Relaxed point defects in SbGaSi3 (Cc)

Each is one defect in a periodic cell, named by the atoms that it adds and removes. Nearby atoms may have rearranged, and its site needn't be the most stable one. Unless it was free, the lattice is the bulk crystal's, which may come from another functional.

One interstitial H atom (Ga10HSb10Si30, charge +1), loosely relaxed in r2SCAN+rVV10:
51
Lattice="-6.3516 -5.7079 6.3526 -0.0191 -8.5619 -6.3711 6.3898 -5.7079 6.3897" pbc="T T T"
Ga -0.665 -9.165 -4.364
Si -1.142 -10.671 -2.556
Si 0.654 -12.088 -2.02
Si 0.69 -6.406 -2.013
Ga 2.529 -10.861 -1.178
Si 4.369 -12.342 -0.716
Si -1.979 -9.464 -0.722
Sb -0.005 -13.615 -0.031
Sb -0.03 -7.907 -0.025
Sb 0.022 -2.194 -0.022
Si -4.314 -12.219 0.631
Si 1.998 -9.364 0.628
Si -2.505 -10.801 1.135
Si 3.768 -7.905 1.137
Si 3.852 -13.659 1.157
Si -2.46 -5.03 1.157
Ga 5.368 -9.455 1.945
Ga -0.637 -12.031 2.01
Ga -0.626 -6.309 2.016
Si 1.223 -16.271 2.49
Si -5.147 -13.431 2.457
Si 1.219 -10.57 2.484
Si 1.226 -4.853 2.485
Sb -3.185 -14.983 3.141
Sb 3.172 -12.142 3.16
Sb -3.116 -9.295 3.165
Sb 3.176 -6.418 3.169
Sb -3.174 -3.537 3.153
Si -1.144 -13.536 3.809
Si -1.099 -7.815 3.827
Si 5.235 -10.743 3.921
Si 0.661 -14.935 4.351
Si 0.692 -9.241 4.354
Ga 2.549 -13.728 5.207
Ga -3.808 -10.863 5.207
Ga 2.553 -8.004 5.212
Ga -3.8 -5.145 5.17
Si -1.934 -12.312 5.649
Si 4.435 -9.421 5.686
Si -1.953 -6.609 5.658
Sb 0.012 -16.536 6.285
Sb 0.023 -10.752 6.354
Si 2.142 -12.122 6.956
Si -4.291 -9.352 7.007
Si 2.053 -6.501 7.022
Si -2.486 -7.938 7.519
H 0.484 -14.187 8.263
Ga -0.616 -9.157 8.382
Si 1.507 -13.238 8.903
Si -1.137 -10.678 10.161
Si 0.667 -12.061 10.746

One interstitial H atom (Ga10HSb10Si30, charge -1), loosely relaxed in r2SCAN+rVV10:
51
Lattice="-6.3516 -5.7079 6.3526 -0.0191 -8.5619 -6.3711 6.3898 -5.7079 6.3897" pbc="T T T"
Ga -0.713 -9.148 -4.325
Si -1.191 -10.686 -2.556
Si 0.641 -12.043 -1.991
Si 0.626 -6.374 -1.937
H -3.645 -10.659 -1.227
Ga 2.519 -10.804 -1.129
Si -2.476 -9.748 -0.836
Si 4.378 -12.264 -0.661
Sb -0.042 -13.562 0.003
Sb -0.135 -7.996 -0.049
Sb -0.035 -2.152 -0.01
Si -4.373 -12.191 0.696
Si 2.014 -9.255 0.65
Si -2.519 -5.073 1.131
Si 3.821 -13.61 1.191
Si -2.57 -10.787 1.246
Si 3.854 -7.895 1.199
Ga -0.629 -6.318 1.955
Ga -0.648 -11.959 2.052
Si 1.205 -16.24 2.495
Si -5.232 -13.384 2.513
Si 1.221 -10.498 2.485
Si 1.183 -4.815 2.505
Sb -3.205 -3.576 3.113
Sb -3.246 -14.925 3.16
Sb 3.184 -12.052 3.18
Sb -3.2 -9.21 3.196
Sb 3.174 -6.353 3.178
Si -1.19 -13.491 3.826
Si -1.145 -7.757 3.825
Si 5.252 -10.639 3.861
Si 0.618 -14.892 4.348
Si 0.658 -9.176 4.361
Ga 2.462 -13.598 5.189
Ga -3.852 -10.822 5.22
Ga 2.541 -7.947 5.214
Ga -3.845 -5.1 5.212
Si -1.976 -12.268 5.685
Si 4.391 -9.422 5.681
Si -1.985 -6.561 5.675
Sb 0.003 -16.42 6.369
Sb -0.013 -10.702 6.359
Si 2.033 -12.147 7.023
Si -4.337 -9.305 7.028
Si 2.024 -6.45 7.034
Si -2.527 -7.885 7.541
Ga -0.629 -14.832 8.41
Ga -0.651 -9.113 8.401
Si 1.227 -13.368 8.866
Si -1.133 -10.621 10.216
Si 0.674 -12.04 10.738
